Relaxed structures: P63/mmc InGaO3(0001) on Ibam SiS2(100)

6 cells of InGaO3(0001) on 1 of SiS2(100), with [01-10] along [001]; the film is strained by −4.0% and −4.7% in the plane and +3.9% along its normal. The learned potential PET-MAD placed the film on the substrate, for up to three pairs of terminations. DFT then relaxed up to 6 Å on each side of the interface, with the rest of the substrate held and the rest of the film rigid, and the same atoms of each slab alone.

The interface (18 Ga, 18 In, 54 O, 28 S and 14 Si atoms), relaxed in r2SCAN+rVV10:
132
Lattice="5.5245 0 0 0 9.4937 0 0 0 56" pbc="T T F"
S 0.016 1.127 7.441
S 2.779 8.351 7.432
Si 1.398 9.482 8.599
Si 4.161 9.481 8.6
S 0.018 8.331 9.746
S 2.78 1.13 9.754
S 0.009 3.623 10.296
S 2.771 5.868 10.303
Si 1.39 4.743 11.472
Si 4.152 4.742 11.472
S 2.772 3.606 12.633
S 0.009 5.869 12.642
S 0 1.128 13.101
S 2.762 8.365 13.101
Si 1.381 0 14.268
Si 4.143 0 14.268
S 2.762 1.128 15.436
S 0 8.365 15.436
S 0 3.619 15.891
S 2.762 5.875 15.891
Si 1.381 4.747 17.058
Si 4.143 4.747 17.058
S 2.762 3.619 18.225
S 0 5.875 18.225
S 0 1.128 18.68
S 2.762 8.365 18.68
Si 1.381 0 19.848
Si 4.143 0 19.848
S 2.762 1.128 21.015
S 0 8.365 21.015
S 2.712 5.773 21.485
S 5.472 3.474 21.596
Si 1.326 4.684 22.69
Si 4.093 4.68 22.693
S 5.472 5.873 23.785
S 2.706 3.63 23.924
S 2.595 9.45 24.468
S 5.361 1.964 25.69
Si 1.203 0.359 26.029
Si 3.989 0.362 26.028
S 5.356 8.256 26.292
S 2.596 0.687 27.622
O 5.353 0.564 28.978
O 5.358 3.72 28.962
O 5.356 6.868 29
Ga 5.382 2.151 29.791
Ga 5.382 5.287 29.803
Ga 5.379 8.465 29.78
O 1.184 1.402 31.235
O 1.183 4.56 31.244
O 1.188 7.729 31.239
O 4.206 2.675 31.321
O 4.2 5.829 31.33
O 4.208 9.001 31.314
In 2.257 2.872 32.258
In 2.255 6.038 32.263
In 2.259 9.203 32.252
In 5.012 1.163 32.607
In 5.01 4.329 32.621
In 5.011 7.494 32.605
O 3.104 1.224 33.515
O 3.1 4.387 33.522
O 3.106 7.556 33.517
O 0.476 2.78 33.605
O 0.475 5.95 33.606
O 0.476 9.112 33.603
Ga 3.165 1.21 35.556
O 4.999 1.21 35.558
Ga 0.402 2.792 35.556
O 2.237 2.792 35.558
Ga 3.165 4.375 35.556
O 4.999 4.375 35.558
Ga 0.402 5.957 35.556
O 2.237 5.957 35.558
Ga 3.165 7.539 35.556
O 4.999 7.539 35.558
Ga 0.402 9.121 35.556
O 2.237 9.121 35.558
O 3.171 1.211 37.548
O 0.409 2.793 37.548
O 3.171 4.375 37.548
O 0.409 5.958 37.548
O 3.171 7.54 37.548
O 0.409 9.122 37.548
In 5.009 1.21 38.683
In 2.247 2.792 38.683
In 5.009 4.375 38.683
In 2.247 5.957 38.683
In 5.009 7.539 38.683
In 2.247 9.122 38.683
O 1.322 1.21 39.809
O 4.084 2.792 39.809
O 1.322 4.374 39.809
O 4.084 5.956 39.809
O 1.322 7.539 39.809
O 4.084 9.121 39.809
Ga 1.324 1.207 41.803
O 5.014 1.206 41.802
O 2.252 2.788 41.802
Ga 4.086 2.789 41.803
Ga 1.324 4.371 41.803
O 5.014 4.371 41.802
O 2.252 5.953 41.802
Ga 4.086 5.954 41.803
Ga 1.324 7.536 41.803
O 5.014 7.535 41.802
O 2.252 9.117 41.802
Ga 4.086 9.118 41.803
O 1.297 1.206 43.749
O 1.297 4.37 43.749
O 1.297 7.535 43.749
O 4.099 2.788 43.842
O 4.099 5.953 43.842
O 4.099 9.117 43.842
In 2.22 2.788 44.808
In 2.22 5.953 44.808
In 2.22 9.118 44.808
In 5.038 1.206 45.042
In 5.038 4.37 45.042
In 5.038 7.535 45.042
O 0.49 2.788 46.049
O 0.49 5.952 46.049
O 0.49 9.117 46.049
O 3.093 1.209 46.078
O 3.093 4.373 46.078
O 3.093 7.538 46.078
Ga 2.409 1.217 47.785
Ga 2.409 4.382 47.785
Ga 2.409 7.546 47.785
O 2.322 2.8 48.58
O 2.322 5.964 48.58
O 2.322 9.129 48.58

The strained slab of P63/mmc InGaO3(0001) alone (18 Ga, 18 In and 54 O atoms), relaxed in r2SCAN+rVV10:
90
Lattice="5.5245 0 0 0 9.4937 0 0 0 33.6" pbc="T T F"
O 5.358 0.553 7.001
O 5.358 3.717 7.001
O 5.358 6.882 7.001
Ga 5.379 2.136 7.813
Ga 5.379 5.301 7.813
Ga 5.379 8.465 7.813
O 1.183 1.403 9.271
O 4.2 2.673 9.348
O 1.183 4.567 9.27
O 4.199 5.837 9.349
O 1.183 7.731 9.27
O 4.199 9.002 9.348
In 2.253 2.876 10.291
In 2.253 6.041 10.291
In 2.253 9.205 10.291
In 5.006 1.168 10.637
In 5.007 4.332 10.637
In 5.006 7.497 10.637
O 3.1 1.228 11.55
O 3.1 4.393 11.55
O 3.1 7.557 11.55
O 0.469 2.787 11.634
O 0.469 5.951 11.634
O 0.469 9.116 11.634
Ga 3.159 1.215 13.586
O 4.994 1.216 13.588
Ga 0.397 2.798 13.586
O 2.232 2.798 13.588
Ga 3.159 4.38 13.586
O 4.994 4.38 13.588
Ga 0.397 5.962 13.586
O 2.232 5.962 13.588
Ga 3.159 7.545 13.586
O 4.994 7.545 13.588
Ga 0.397 9.127 13.586
O 2.232 9.127 13.588
O 3.166 1.216 15.578
O 0.404 2.798 15.578
O 3.166 4.381 15.578
O 0.404 5.963 15.578
O 3.166 7.545 15.578
O 0.404 9.127 15.578
In 5.004 1.216 16.712
In 2.242 2.798 16.712
In 5.004 4.38 16.712
In 2.242 5.963 16.712
In 5.004 7.545 16.712
In 2.242 9.127 16.712
O 1.317 1.215 17.839
O 4.079 2.797 17.839
O 1.317 4.38 17.839
O 4.079 5.962 17.839
O 1.317 7.544 17.839
O 4.079 9.126 17.839
Ga 1.319 1.212 19.833
O 5.009 1.211 19.832
O 2.247 2.794 19.832
Ga 4.081 2.794 19.833
Ga 1.319 4.377 19.833
O 5.009 4.376 19.832
O 2.247 5.958 19.832
Ga 4.081 5.959 19.833
Ga 1.319 7.541 19.833
O 5.009 7.54 19.832
O 2.247 9.123 19.832
Ga 4.081 9.123 19.833
O 1.292 1.211 21.779
O 1.292 4.376 21.779
O 1.292 7.54 21.779
O 4.094 2.793 21.872
O 4.094 5.958 21.872
O 4.094 9.123 21.872
In 2.215 2.794 22.838
In 2.215 5.958 22.838
In 2.215 9.123 22.838
In 5.033 1.211 23.072
In 5.033 4.375 23.072
In 5.033 7.54 23.072
O 3.088 1.214 24.108
O 0.485 2.793 24.079
O 3.088 4.379 24.108
O 0.485 5.957 24.079
O 3.088 7.543 24.108
O 0.485 9.122 24.079
Ga 2.404 1.223 25.815
Ga 2.404 4.387 25.815
Ga 2.404 7.552 25.815
O 2.317 2.805 26.61
O 2.317 5.969 26.61
O 2.317 9.134 26.61
